Relaxed point defects in LiMgCs13Ge16 (P21/c)

Each is one defect in a periodic cell, named by the atoms that it adds and removes. Nearby atoms may have rearranged, and its site needn't be the most stable one. Unless it was free, the lattice is the bulk crystal's, which may come from another functional.

Cs in place of one Ge atom (Cs27Ge31Li2Mg2, charge +1, atomic moments summing to 0.6 μB), relaxed in r2SCAN:
62
Lattice="0 13.6278 0 -0.0592 0 13.646 13.6482 0 -0.0115" pbc="T T T"
Mg 6.682 6.777 0.004
Cs 6.959 13.506 0.004
Ge 4.059 7.718 0.504
Cs 10.414 2.619 0.736
Cs 9.925 9.462 0.676
Ge 6.091 9.385 0.85
Ge 2.398 0.756 0.884
Ge 0.465 2.426 1.081
Ge 5.737 7.347 2.525
Ge 4.165 9.299 2.47
Cs 5.911 3.468 2.618
Cs 0.692 10.684 2.587
Ge 2.181 2.246 2.873
Cs 11.308 13.132 3.194
Cs 9.217 6.205 3.328
Cs 2.447 6.045 3.683
Cs 4.204 12.907 3.733
Ge 12.752 7.593 4.066
Ge 7.728 0.419 4.228
Ge 11.095 9.515 4.171
Ge 9.22 2.455 4.287
Cs 12.79 3.815 4.308
Cs 7.41 10.126 4.393
Ge 13.038 9.497 5.822
Ge 7.302 2.469 5.89
Ge 11.071 7.806 6.048
Ge 9.388 0.858 6.229
Cs 3.207 9.24 6.195
Cs 3.493 2.718 6.262
Li 13.487 6.874 6.815
Mg 6.739 13.612 6.855
Cs 13.537 0.371 7.334
Cs 9.985 11.016 7.443
Cs 10.062 4.45 7.463
Ge 2.243 5.886 7.538
Ge 4.089 12.885 7.529
Ge 6.077 11.113 7.736
Ge 0.26 4.235 7.869
Cs 5.959 3.342 9.333
Cs 0.529 9.957 9.357
Ge 4.185 11.188 9.379
Ge 2.263 4.216 9.452
Ge 5.85 13.085 9.501
Ge 0.635 6.17 9.56
Cs 10.853 7.482 9.926
Cs 9.323 0.703 9.998
Cs 4.125 7.414 10.269
Cs 2.512 0.734 10.725
Cs 7.366 9.916 10.994
Ge 12.625 12.96 10.985
Ge 7.536 6.172 11.114
Ge 10.938 11.063 11.098
Ge 9.175 4.28 11.211
Cs 12.793 3.188 11.257
Ge 12.883 11.06 12.743
Ge 7.267 4.177 12.85
Cs 3.043 11.113 12.944
Ge 10.95 12.793 12.973
Cs 3.34 4.157 13.114
Ge 9.255 5.935 13.111
Li 13.524 0.031 13.505
Cs 13.556 7.122 13.594

Cs in place of one Ge atom (Cs27Ge31Li2Mg2, charge +3), relaxed in r2SCAN:
62
Lattice="0 13.6278 0 -0.0592 0 13.646 13.6482 0 -0.0115" pbc="T T T"
Li 13.603 0.054 0.026
Ge 4.182 7.793 0.324
Cs 7.346 13.151 0.451
Cs 10.118 9.361 0.711
Cs 10.526 2.715 0.798
Ge 2.593 1.109 0.938
Ge 6.216 9.383 0.885
Ge 0.83 2.796 1.139
Ge 5.722 7.28 2.417
Ge 4.187 9.264 2.382
Cs 6.031 3.495 2.496
Cs 0.639 10.639 2.732
Ge 0.958 0.97 2.763
Cs 9.206 6.232 3.322
Cs 11.141 13.014 3.428
Cs 2.391 6.192 3.578
Cs 4.23 12.741 3.806
Ge 12.705 7.633 4.132
Ge 7.673 0.394 4.257
Ge 9.156 2.448 4.295
Ge 11.005 9.498 4.257
Cs 12.649 3.936 4.424
Cs 7.349 9.907 4.512
Ge 7.161 2.485 5.812
Ge 12.928 9.526 5.92
Ge 11.011 7.777 6.11
Cs 3.348 2.609 6.154
Cs 3.098 9.292 6.2
Ge 9.255 0.928 6.305
Li 13.473 6.925 6.819
Mg 6.675 13.617 6.878
Ge 2.259 5.848 7.347
Cs 13.16 0.456 7.403
Cs 9.895 4.511 7.482
Cs 9.867 11.016 7.508
Ge 4.037 12.864 7.534
Ge 6.012 11.093 7.729
Ge 0.25 4.275 7.858
Cs 6.057 3.345 9.26
Ge 2.349 4.25 9.31
Ge 0.793 6.262 9.446
Cs 0.56 10.113 9.355
Ge 4.154 11.194 9.403
Ge 5.829 13.074 9.487
Cs 4.34 7.449 9.936
Cs 10.961 7.539 9.914
Cs 9.24 0.729 10.189
Cs 2.571 0.803 10.615
Cs 7.424 9.948 10.984
Ge 7.653 6.17 11.058
Ge 9.317 4.306 11.186
Ge 11.094 11.223 11.217
Ge 12.705 13.188 11.182
Cs 12.91 3.411 11.252
Cs 3.634 4.353 12.74
Ge 7.403 4.176 12.799
Ge 13.057 11.185 12.826
Cs 3.24 11.23 12.977
Ge 9.363 5.959 13.08
Ge 11.072 12.839 13.188
Cs 0.278 7.383 13.304
Mg 6.751 6.802 13.577

Cs in place of one Ge atom (Cs27Ge31Li2Mg2, charge -1), relaxed in r2SCAN:
62
Lattice="0 13.6278 0 -0.0592 0 13.646 13.6482 0 -0.0115" pbc="T T T"
Li 13.616 13.603 -0.006
Cs 13.3 6.417 0.294
Cs 10.175 2.568 0.476
Ge 4.143 7.681 0.643
Ge 2.44 0.887 0.704
Cs 10.077 9.358 0.677
Ge 0.495 2.572 1.026
Ge 6.155 9.361 0.984
Cs 6.252 3.384 2.363
Cs 0.676 10.439 2.542
Ge 2.492 2.544 2.619
Ge 5.848 7.299 2.567
Ge 4.225 9.258 2.621
Ge 0.823 0.625 2.722
Cs 11.011 12.917 2.994
Cs 9.28 6.151 3.323
Cs 4.359 12.938 3.421
Cs 2.602 6.06 3.735
Ge 12.795 7.448 4.202
Ge 7.777 0.446 4.306
Ge 9.36 2.397 4.324
Cs 12.89 3.667 4.267
Ge 11.143 9.375 4.28
Cs 7.449 10.156 4.407
Ge 13.12 9.409 5.886
Ge 7.499 2.492 5.999
Cs 3.716 2.56 6.163
Ge 11.164 7.723 6.213
Cs 3.359 9.17 6.227
Ge 9.523 0.8 6.27
Cs 13.611 0.006 6.67
Li 0.034 6.755 6.82
Mg 6.865 13.549 6.844
Ge 4.235 12.589 7.349
Cs 10.497 4.273 7.529
Ge 2.543 5.819 7.528
Cs 10.081 10.993 7.503
Ge 0.655 4.024 7.718
Ge 6.32 11.008 7.887
Cs 0.663 9.945 9.328
Cs 6.13 3.236 9.42
Ge 2.526 4.163 9.442
Ge 0.749 5.977 9.405
Ge 4.335 11.118 9.413
Ge 5.827 13.148 9.369
Cs 7.378 7.259 9.624
Cs 9.351 0.833 10.128
Cs 11.238 7.485 10.086
Cs 2.541 0.65 10.543
Cs 3.712 7.516 10.685
Ge 12.784 12.924 10.935
Ge 9.297 4.536 10.969
Ge 11.105 11.019 11.016
Cs 12.902 3.065 11.119
Cs 7.473 11.071 11.769
Ge 7.326 4.415 12.528
Ge 13.04 10.984 12.66
Ge 11.094 12.706 12.897
Ge 9.391 6.098 12.962
Cs 3.646 4.131 13.052
Cs 3.196 11.145 13.072
Mg 6.793 6.878 13.515

Cs in place of one Ge atom (Cs27Ge31Li2Mg2, charge -3), relaxed in r2SCAN:
62
Lattice="0 13.6278 0 -0.0592 0 13.646 13.6482 0 -0.0115" pbc="T T T"
Li 13.629 13.602 -0.002
Cs 13.283 6.445 0.314
Cs 10.176 2.48 0.549
Ge 4.109 7.698 0.583
Ge 2.471 0.861 0.713
Cs 9.984 9.394 0.658
Ge 6.117 9.366 0.916
Ge 0.554 2.585 1.007
Cs 6.295 3.401 2.378
Ge 5.832 7.287 2.467
Cs 0.689 10.452 2.51
Ge 2.527 2.52 2.629
Ge 4.209 9.248 2.601
Ge 0.823 0.631 2.712
Cs 11.024 12.89 3.036
Cs 9.231 6.159 3.387
Cs 4.431 12.908 3.376
Cs 2.625 6.065 3.728
Cs 12.867 3.666 4.239
Ge 12.815 7.437 4.18
Ge 7.811 0.402 4.307
Ge 9.365 2.379 4.332
Ge 11.157 9.357 4.264
Cs 7.422 10.095 4.409
Ge 13.17 9.415 5.831
Ge 7.543 2.506 6.035
Cs 3.816 2.635 6.181
Ge 11.198 7.733 6.215
Cs 3.408 9.132 6.235
Ge 9.563 0.77 6.267
Cs 0.129 0.072 6.644
Li 0.012 6.742 6.801
Mg 6.856 13.575 6.821
Ge 4.174 12.641 7.276
Cs 10.491 4.284 7.546
Ge 2.474 5.798 7.505
Cs 10.053 10.96 7.476
Ge 0.631 3.945 7.682
Ge 6.262 11.055 7.833
Ge 0.637 5.925 9.347
Cs 7.367 7.11 9.302
Cs 0.609 9.958 9.28
Ge 5.747 13.244 9.308
Ge 2.478 4.169 9.434
Ge 4.283 11.196 9.359
Cs 6.131 3.25 9.487
Cs 9.332 0.849 10.119
Cs 11.196 7.516 10.171
Cs 2.513 0.68 10.554
Cs 3.649 7.557 10.629
Ge 12.788 12.941 10.948
Ge 9.365 4.495 11.046
Ge 11.078 11.065 11.016
Cs 12.868 3.083 11.151
Cs 7.388 11.116 11.682
Ge 7.392 4.395 12.584
Ge 13.027 10.972 12.643
Ge 11.1 12.715 12.923
Cs 3.711 4.122 13.042
Cs 3.171 11.125 13.022
Ge 9.493 6.005 13.078
Mg 6.84 6.957 13.296

Cs in place of one Ge atom (Cs27Ge31Li2Mg2, charge +2, atomic moments summing to 0.3 μB), relaxed in r2SCAN:
62
Lattice="0 13.6278 0 -0.0592 0 13.646 13.6482 0 -0.0115" pbc="T T T"
Cs 7.079 13.404 0.1
Ge 4.075 7.693 0.464
Cs 10.454 2.677 0.749
Cs 9.965 9.476 0.684
Ge 2.529 0.857 0.907
Ge 6.096 9.366 0.868
Ge 0.588 2.647 1.086
Ge 5.729 7.301 2.504
Ge 4.145 9.24 2.458
Cs 5.962 3.491 2.569
Cs 0.68 10.67 2.637
Ge 1.491 1.496 3.011
Cs 9.224 6.243 3.318
Cs 11.239 13.094 3.259
Cs 2.404 6.057 3.644
Cs 4.272 12.769 3.764
Ge 12.75 7.616 4.095
Ge 7.703 0.412 4.216
Ge 11.079 9.519 4.204
Ge 9.181 2.462 4.271
Cs 12.657 3.905 4.378
Cs 7.408 10.045 4.438
Ge 7.233 2.471 5.841
Ge 13.014 9.515 5.862
Ge 11.062 7.803 6.07
Ge 9.336 0.893 6.235
Cs 3.402 2.636 6.19
Cs 3.188 9.239 6.218
Li 13.494 6.894 6.821
Mg 6.722 13.616 6.86
Cs 13.449 0.368 7.303
Cs 9.967 4.487 7.472
Ge 2.259 5.847 7.459
Cs 9.964 11.031 7.477
Ge 4.08 12.871 7.538
Ge 6.073 11.11 7.736
Ge 0.25 4.237 7.842
Cs 5.99 3.357 9.273
Ge 2.286 4.193 9.381
Cs 0.54 10.006 9.385
Ge 4.197 11.188 9.394
Ge 0.693 6.179 9.507
Ge 5.857 13.089 9.497
Cs 10.893 7.518 9.922
Cs 9.316 0.722 10.045
Cs 4.171 7.429 10.17
Cs 2.542 0.733 10.69
Cs 7.397 9.925 10.989
Ge 12.675 13.043 11.043
Ge 7.557 6.176 11.095
Cs 12.809 3.24 11.206
Ge 9.217 4.305 11.198
Ge 10.996 11.142 11.163
Ge 7.31 4.176 12.828
Ge 12.95 11.136 12.796
Cs 3.451 4.201 12.92
Cs 3.079 11.1 12.948
Ge 11.017 12.864 13.049
Ge 9.278 5.961 13.098
Cs 13.586 7.144 13.549
Li -0.053 0.123 13.557
Mg 6.65 6.782 13.628

Cs in place of one Ge atom (Cs27Ge31Li2Mg2, charge -2, atomic moments summing to 0.1 μB), relaxed in r2SCAN:
62
Lattice="0 13.6278 0 -0.0592 0 13.646 13.6482 0 -0.0115" pbc="T T T"
Li 13.619 13.601 -0.005
Cs 13.294 6.429 0.344
Cs 10.183 2.519 0.521
Ge 4.112 7.699 0.587
Ge 2.462 0.883 0.699
Cs 10.009 9.37 0.661
Ge 6.119 9.37 0.919
Ge 0.526 2.578 1.015
Cs 6.277 3.409 2.387
Ge 5.837 7.291 2.478
Cs 0.68 10.434 2.514
Ge 2.509 2.53 2.626
Ge 4.214 9.249 2.594
Ge 0.832 0.618 2.703
Cs 11.03 12.89 3.024
Cs 9.239 6.156 3.385
Cs 4.407 12.92 3.386
Cs 2.629 6.066 3.737
Ge 12.815 7.436 4.186
Ge 7.813 0.417 4.297
Ge 9.38 2.384 4.322
Cs 12.89 3.662 4.266
Ge 11.152 9.355 4.26
Cs 7.429 10.075 4.42
Ge 13.156 9.414 5.837
Ge 7.536 2.494 6.002
Cs 3.797 2.644 6.168
Ge 11.191 7.732 6.212
Cs 3.403 9.143 6.22
Ge 9.555 0.777 6.26
Cs 0.129 0.047 6.636
Li 0.023 6.755 6.814
Mg 6.862 13.57 6.821
Ge 4.186 12.652 7.296
Cs 10.491 4.286 7.527
Ge 2.503 5.813 7.52
Cs 10.065 10.975 7.469
Ge 0.647 3.981 7.715
Ge 6.265 11.055 7.853
Cs 0.62 9.948 9.284
Ge 5.758 13.219 9.325
Cs 6.128 3.253 9.433
Ge 2.508 4.183 9.448
Ge 0.687 5.956 9.38
Cs 7.359 7.141 9.382
Ge 4.271 11.184 9.362
Cs 9.337 0.835 10.113
Cs 11.209 7.495 10.135
Cs 2.509 0.688 10.544
Cs 3.692 7.559 10.625
Ge 12.78 12.933 10.947
Ge 9.333 4.492 11.019
Ge 11.081 11.047 11.007
Cs 12.882 3.085 11.138
Cs 7.412 11.054 11.669
Ge 7.358 4.383 12.558
Ge 13.021 10.969 12.645
Ge 11.09 12.704 12.912
Cs 3.677 4.137 13.048
Ge 9.433 6.038 13.014
Cs 3.171 11.14 13.031
Mg 6.808 6.916 13.367

Li in place of one Ge atom (Cs26Ge31Li3Mg2, charge +3), relaxed in r2SCAN:
62
Lattice="0 13.6278 0 -0.0592 0 13.646 13.6482 0 -0.0115" pbc="T T T"
Cs 0.085 7.307 0.087
Ge 4.207 7.69 0.446
Li 12.561 0.387 0.577
Cs 10.016 2.505 0.688
Cs 10.016 9.424 0.76
Ge 0.549 2.53 0.862
Ge 6.225 9.358 0.957
Ge 2.647 2.024 1.969
Cs 6.289 3.447 2.504
Ge 5.818 7.239 2.49
Ge 4.235 9.191 2.471
Ge 0.738 0.66 2.59
Cs 0.821 10.56 2.898
Cs 10.941 12.733 3.307
Cs 9.289 6.141 3.404
Cs 4.58 12.767 3.503
Cs 2.612 5.966 3.592
Ge 12.925 7.52 4.137
Ge 7.843 0.466 4.319
Cs 12.851 3.851 4.317
Ge 11.149 9.31 4.261
Ge 9.452 2.396 4.387
Cs 7.462 9.937 4.479
Ge 7.482 2.52 5.939
Ge 13.078 9.39 5.948
Cs 3.678 2.542 6.069
Ge 11.218 7.617 6.121
Cs 3.348 9.169 6.141
Ge 9.486 0.848 6.374
Li 0.057 6.786 6.8
Mg 6.87 13.595 6.85
Cs 13.257 0.27 6.977
Ge 2.512 5.783 7.324
Ge 4.231 12.683 7.274
Cs 10.25 4.396 7.542
Cs 10.028 10.895 7.515
Ge 0.559 4.112 7.738
Ge 6.257 11.05 7.763
Cs 6.228 3.545 9.22
Ge 2.571 4.231 9.308
Cs 0.816 9.943 9.336
Ge 4.283 11.173 9.288
Ge 0.916 6.141 9.351
Ge 5.836 13.147 9.351
Cs 11.149 7.546 9.888
Cs 4.487 7.453 10.009
Cs 2.53 0.746 10.072
Cs 9.218 0.78 10.23
Cs 12.898 3.44 11.099
Ge 7.861 6.461 11.094
Ge 9.373 4.463 11.16
Cs 7.574 10.329 11.211
Ge 11.596 11.168 11.159
Ge 12.88 13.37 11.462
Ge 7.395 4.385 12.683
Cs 3.649 4.332 12.8
Cs 3.495 11.057 12.875
Ge 10.868 12.65 13
Ge 13.199 11.407 13.147
Ge 9.471 5.999 13.151
Li 1.098 13.588 13.441
Mg 6.815 6.88 13.609

Li in place of one Ge atom (Cs26Ge31Li3Mg2, charge +2, atomic moments summing to 0.3 μB), relaxed in r2SCAN:
62
Lattice="0 13.6278 0 -0.0592 0 13.646 13.6482 0 -0.0115" pbc="T T T"
Cs 0.084 7.292 0.124
Ge 4.199 7.706 0.429
Li 12.621 0.412 0.567
Cs 10.065 2.516 0.665
Cs 10.059 9.432 0.733
Ge 0.622 2.633 0.86
Ge 6.218 9.359 0.959
Ge 2.679 2.085 2.023
Cs 6.296 3.434 2.485
Ge 5.801 7.232 2.482
Ge 4.222 9.183 2.473
Ge 0.857 0.638 2.651
Cs 0.804 10.575 2.882
Cs 11.011 12.776 3.291
Cs 9.304 6.153 3.389
Cs 2.58 5.905 3.542
Cs 4.518 12.791 3.507
Ge 12.896 7.501 4.148
Cs 12.879 3.758 4.221
Ge 7.838 0.436 4.312
Ge 11.161 9.342 4.256
Ge 9.433 2.379 4.37
Cs 7.469 9.974 4.468
Ge 7.467 2.503 5.923
Ge 13.073 9.394 5.946
Cs 3.61 2.512 6.009
Ge 11.189 7.636 6.116
Cs 3.317 9.151 6.148
Ge 9.478 0.838 6.362
Li 0.039 6.758 6.77
Mg 6.854 13.588 6.851
Cs 13.312 0.224 6.952
Ge 2.515 5.756 7.31
Ge 4.215 12.682 7.307
Cs 10.294 4.38 7.516
Cs 10.042 10.89 7.535
Ge 0.545 4.099 7.726
Ge 6.245 11.046 7.783
Cs 6.212 3.521 9.202
Ge 2.551 4.195 9.291
Ge 0.919 6.137 9.325
Ge 4.285 11.171 9.326
Cs 0.789 9.96 9.37
Ge 5.834 13.151 9.367
Cs 11.154 7.548 9.896
Cs 4.453 7.437 10.033
Cs 2.506 0.735 10.148
Cs 9.275 0.746 10.21
Cs 12.924 3.441 11.147
Ge 9.363 4.458 11.141
Ge 7.847 6.458 11.079
Ge 11.578 11.163 11.145
Cs 7.602 10.35 11.232
Ge 12.837 13.372 11.446
Ge 7.385 4.377 12.667
Cs 3.606 4.319 12.811
Cs 3.461 11.128 12.941
Ge 10.869 12.66 13.017
Ge 9.457 5.994 13.135
Ge 13.171 11.403 13.147
Li 1.133 0.1 13.56
Mg 6.804 6.876 13.601

Mg in place of one Cs atom (Cs25Ge32Li2Mg3, charge +1), relaxed in r2SCAN:
62
Lattice="0 13.6278 0 -0.0592 0 13.646 13.6482 0 -0.0115" pbc="T T T"
Mg 10.969 3.195 0.2
Mg 6.956 6.584 0.17
Cs 0.121 6.668 0.163
Ge 4.288 7.52 0.436
Ge 1.985 1.04 0.53
Cs 10.137 9.36 0.653
Ge 0.041 2.73 0.845
Ge 6.316 9.198 0.8
Ge 4.307 9.212 2.304
Ge 2.027 2.761 2.454
Cs 0.575 10.617 2.459
Ge 0.462 0.785 2.579
Cs 6.104 3.429 2.638
Ge 5.865 7.257 2.572
Cs 10.649 13.095 2.78
Cs 4.131 13.154 3.331
Cs 9.309 6.181 3.547
Cs 2.562 6.157 3.77
Ge 12.825 7.601 4.095
Cs 12.736 3.827 4.338
Ge 11.132 9.497 4.266
Cs 7.419 10.292 4.301
Ge 7.619 0.596 4.354
Ge 9.27 2.488 4.391
Ge 13.158 9.515 5.816
Cs 3.346 9.3 6.05
Ge 7.399 2.609 6.071
Cs 3.553 2.665 6.155
Ge 11.252 7.789 6.155
Ge 9.382 0.857 6.314
Cs 13.3 13.41 6.452
Li 0.064 6.888 6.821
Mg 6.735 0.027 6.851
Ge 4.095 12.719 7.285
Cs 9.93 10.943 7.445
Ge 2.586 5.99 7.502
Cs 10.346 4.386 7.562
Ge 0.633 4.305 7.721
Ge 6.163 11.111 7.761
Ge 2.608 4.252 9.346
Cs 0.685 9.938 9.299
Ge 4.19 11.187 9.289
Ge 5.695 13.203 9.337
Cs 6.237 3.373 9.487
Ge 0.956 6.164 9.521
Cs 11.226 7.467 10.006
Cs 9.233 0.615 10.165
Cs 4.529 7.485 10.213
Cs 2.393 0.641 10.331
Cs 13.135 2.965 10.787
Ge 11.041 10.96 10.927
Ge 12.663 12.887 10.857
Cs 7.409 10.599 11.321
Ge 9.75 4.044 11.43
Ge 8.213 5.965 11.533
Ge 12.97 10.99 12.595
Ge 10.938 12.623 12.825
Cs 3.537 4.1 12.937
Cs 3.134 11.137 12.919
Ge 7.933 3.943 13.233
Ge 9.918 5.75 13.438
Li 13.234 0.028 13.503

Mg in place of one Ge atom (Cs26Ge31Li2Mg3, charge +2), relaxed in r2SCAN:
62
Lattice="0 13.6278 0 -0.0592 0 13.646 13.6482 0 -0.0115" pbc="T T T"
Mg 6.833 6.893 0.03
Ge 2.05 1.179 0.444
Ge 4.173 7.735 0.533
Ge 13.597 2.421 0.638
Cs 9.937 2.27 0.658
Cs 9.96 9.426 0.683
Ge 6.187 9.424 0.961
Ge 0.432 0.743 2.377
Ge 5.855 7.321 2.547
Ge 4.248 9.246 2.538
Cs 0.749 10.485 2.541
Cs 6.428 3.567 2.66
Mg 2.74 2.124 2.928
Cs 10.875 12.785 3.064
Cs 9.365 6.151 3.386
Cs 4.681 12.732 3.467
Cs 2.66 6.141 3.828
Ge 12.899 7.507 4.091
Ge 11.187 9.352 4.178
Cs 12.91 3.836 4.256
Ge 7.866 0.511 4.357
Ge 9.516 2.407 4.431
Cs 7.521 9.969 4.51
Ge 13.145 9.432 5.826
Ge 7.599 2.52 6.054
Ge 11.237 7.714 6.102
Cs 3.359 9.266 6.188
Ge 9.585 0.797 6.358
Cs 3.875 2.712 6.536
Cs 13.566 13.623 6.615
Li 0.025 6.815 6.835
Mg 6.881 13.614 6.861
Ge 4.177 12.741 7.269
Cs 10.378 4.375 7.543
Cs 10.043 10.935 7.461
Ge 2.484 5.964 7.582
Ge 0.612 4.183 7.751
Ge 6.212 11.118 7.782
Cs 0.717 9.891 9.293
Ge 4.225 11.252 9.301
Ge 5.753 13.245 9.333
Cs 6.222 3.616 9.36
Ge 2.471 4.315 9.501
Ge 0.724 6.139 9.492
Cs 10.96 7.508 9.836
Cs 9.175 0.722 10.157
Cs 2.442 0.76 10.318
Cs 4.355 7.561 10.278
Cs 12.764 3.077 10.859
Ge 12.694 12.91 10.922
Ge 11.127 10.901 11.013
Ge 9.319 4.441 11.212
Ge 7.792 6.443 11.183
Cs 7.416 10.37 11.222
Ge 13.019 10.942 12.656
Ge 7.36 4.362 12.774
Ge 10.995 12.641 12.845
Cs 3.619 4.293 12.974
Cs 3.327 11.274 12.975
Ge 9.431 5.954 13.213
Cs 13.396 6.872 13.405
Li 13.362 13.448 13.423

Ge in place of one Cs atom (Cs25Ge33Li2Mg2, charge +1), relaxed in r2SCAN:
62
Lattice="0 13.6278 0 -0.0592 0 13.646 13.6482 0 -0.0115" pbc="T T T"
Li 13.646 0.014 0.091
Mg 6.815 6.857 0.061
Ge 4.285 7.844 0.531
Ge 2.498 0.843 0.802
Cs 10.209 2.36 0.777
Cs 10.183 9.403 0.824
Ge 0.538 2.514 1.071
Ge 6.368 9.396 1.091
Cs 0.815 10.5 2.407
Cs 6.182 3.199 2.451
Ge 5.841 7.301 2.617
Ge 4.336 9.307 2.566
Ge 2.504 2.534 2.682
Ge 0.864 0.608 2.82
Cs 11.081 12.899 3.187
Cs 2.559 6.074 3.338
Cs 9.074 5.977 3.407
Cs 4.373 12.919 3.526
Ge 12.916 7.575 3.864
Cs 12.855 3.736 4.095
Ge 7.809 0.436 4.426
Ge 9.419 2.369 4.516
Cs 7.456 10.24 4.497
Ge 11.146 9.417 4.55
Ge 11.331 7.264 5.786
Ge 13.215 9.131 5.927
Cs 3.658 2.425 6.12
Ge 7.459 2.481 6.072
Li 0.322 6.545 6.22
Cs 3.479 9.094 6.246
Ge 9.46 0.766 6.467
Cs 13.271 0.392 6.936
Mg 6.804 13.57 6.961
Ge 2.593 5.615 7.232
Ge 4.127 12.658 7.415
Ge 0.415 4.278 7.681
Cs 10.146 4.424 7.76
Cs 9.928 10.657 7.788
Ge 6.2 11.063 7.895
Ge 12.379 7.729 8.026
Ge 0.964 6.628 8.912
Cs 6.028 3.509 9.361
Ge 4.241 11.158 9.434
Ge 2.116 4.42 9.479
Cs 0.726 10.369 9.455
Ge 5.739 13.165 9.466
Cs 4.411 7.479 10.314
Cs 9.147 0.656 10.352
Cs 2.482 0.752 10.671
Ge 12.645 13.116 11.061
Ge 7.931 6.448 11.226
Ge 11.112 11.087 11.165
Ge 9.298 4.355 11.33
Cs 12.825 3.214 11.35
Cs 7.49 10.32 11.368
Cs 11.933 7.406 11.564
Ge 7.208 4.324 12.724
Ge 13.117 11.156 12.712
Cs 3.452 11.256 13.056
Ge 11.086 12.733 13.092
Cs 3.345 4.326 13.162
Ge 9.292 5.781 13.402

Ge in place of one Cs atom (Cs25Ge33Li2Mg2, charge +3, atomic moments summing to 0.8 μB), relaxed in r2SCAN:
62
Lattice="0 13.6278 0 -0.0592 0 13.646 13.6482 0 -0.0115" pbc="T T T"
Mg 6.74 7.012 0.035
Ge 4.164 7.78 0.368
Ge 2.485 0.918 0.615
Cs 10.049 9.493 0.716
Cs 10.413 2.356 0.84
Ge 6.189 9.476 0.879
Ge 0.491 2.634 0.984
Ge 4.208 9.259 2.388
Ge 2.555 2.576 2.464
Cs 6.219 3.329 2.462
Ge 5.792 7.344 2.497
Cs 0.744 10.55 2.466
Ge 0.803 0.681 2.598
Cs 11.106 12.873 3.273
Cs 4.433 12.959 3.327
Cs 2.506 6.09 3.57
Cs 9.114 6.157 3.749
Ge 12.835 7.537 4.037
Ge 11.075 9.312 4.246
Ge 7.852 0.536 4.267
Cs 12.945 3.686 4.284
Cs 7.454 10.279 4.34
Ge 9.465 2.461 4.394
Ge 13.222 9.397 5.744
Ge 7.498 2.581 5.929
Cs 3.634 2.619 6.018
Cs 3.345 9.252 6.082
Ge 11.27 7.801 6.216
Ge 9.491 0.864 6.34
Mg 6.832 0.005 6.764
Li 0.014 6.757 6.751
Cs 0.18 13.361 6.81
Ge 4.177 12.803 7.186
Ge 2.45 5.824 7.399
Cs 10.429 4.517 7.633
Cs 9.938 10.829 7.615
Ge 0.553 4.112 7.73
Ge 6.148 11.102 7.689
Cs 6.125 3.36 9.144
Ge 4.125 11.256 9.171
Ge 5.757 13.181 9.281
Ge 2.588 4.284 9.358
Cs 0.212 9.59 9.353
Ge 0.729 5.979 9.462
Cs 9.291 0.612 10.081
Cs 4.309 7.603 10.06
Cs 2.53 0.741 10.384
Ge 12.851 12.894 10.976
Cs 12.932 3.048 11.082
Ge 7.873 6.526 11.142
Ge 10.378 6.76 11.223
Cs 7.371 10.46 11.172
Ge 11.013 11.057 11.201
Ge 9.417 4.378 11.251
Ge 7.357 4.437 12.591
Ge 13.128 11.04 12.644
Cs 3.28 11.278 12.8
Cs 3.427 4.241 12.951
Ge 11.142 12.769 12.981
Cs 0.046 7.16 13.19
Ge 9.322 5.909 13.395
Li -0.033 0.016 13.641

Ge in place of one Cs atom (Cs25Ge33Li2Mg2, charge -1), loosely relaxed in r2SCAN:
62
Lattice="0 13.6278 0 -0.0592 0 13.646 13.6482 0 -0.0115" pbc="T T T"
Mg 6.727 7.018 0.237
Cs 13.605 6.981 0.17
Ge 2.532 0.851 0.633
Ge 4.112 7.66 0.574
Ge 0.67 2.635 0.973
Ge 6.003 9.491 1.12
Cs 9.875 10.24 1.079
Cs 10.57 1.729 1.278
Ge 3.952 9.218 2.527
Ge 0.845 0.634 2.606
Ge 2.617 2.452 2.599
Cs 0.465 10.599 2.56
Ge 5.699 7.414 2.727
Cs 6.201 3.459 2.79
Cs 9.474 6.14 3.141
Cs 4.413 12.875 3.376
Cs 2.532 5.939 3.745
Ge 12.858 7.411 4.141
Ge 7.877 0.392 4.325
Cs 12.955 3.624 4.292
Ge 11.193 9.325 4.348
Ge 9.383 2.385 4.548
Cs 7.536 10.153 4.463
Ge 13.177 9.236 5.933
Cs 12.96 13.167 5.907
Ge 7.403 2.368 6.08
Ge 11.216 7.535 6.149
Cs 3.378 9.028 6.175
Cs 3.492 2.336 6.253
Ge 9.436 0.712 6.423
Li 0.024 6.631 6.881
Mg 6.811 13.457 6.852
Ge 4.234 12.477 7.297
Ge 2.483 5.686 7.532
Cs 10.368 4.188 7.604
Cs 10.078 10.786 7.554
Ge 6.305 10.907 7.835
Ge 0.539 3.983 7.87
Cs 0.766 9.751 9.319
Ge 4.288 10.986 9.319
Cs 6.16 3.298 9.374
Ge 5.792 12.991 9.389
Ge 2.513 4.068 9.479
Ge 0.83 5.957 9.533
Cs 11.134 7.356 9.935
Cs 9.292 0.387 10.136
Cs 2.417 0.528 10.294
Cs 4.205 7.363 10.305
Ge 12.825 12.657 10.714
Ge 11.116 10.802 11.094
Cs 12.884 2.882 11.187
Ge 9.189 4.068 11.164
Ge 7.689 6.115 11.234
Cs 7.446 10.032 11.292
Ge 13.146 10.872 12.601
Ge 11.298 12.688 12.764
Cs 3.242 11.172 12.912
Cs 3.674 4.093 13.041
Ge 10.56 4.988 13.105
Ge 9.189 7.042 13.077
Ge 8.015 4.592 13.411
Li 0.051 13.493 13.608
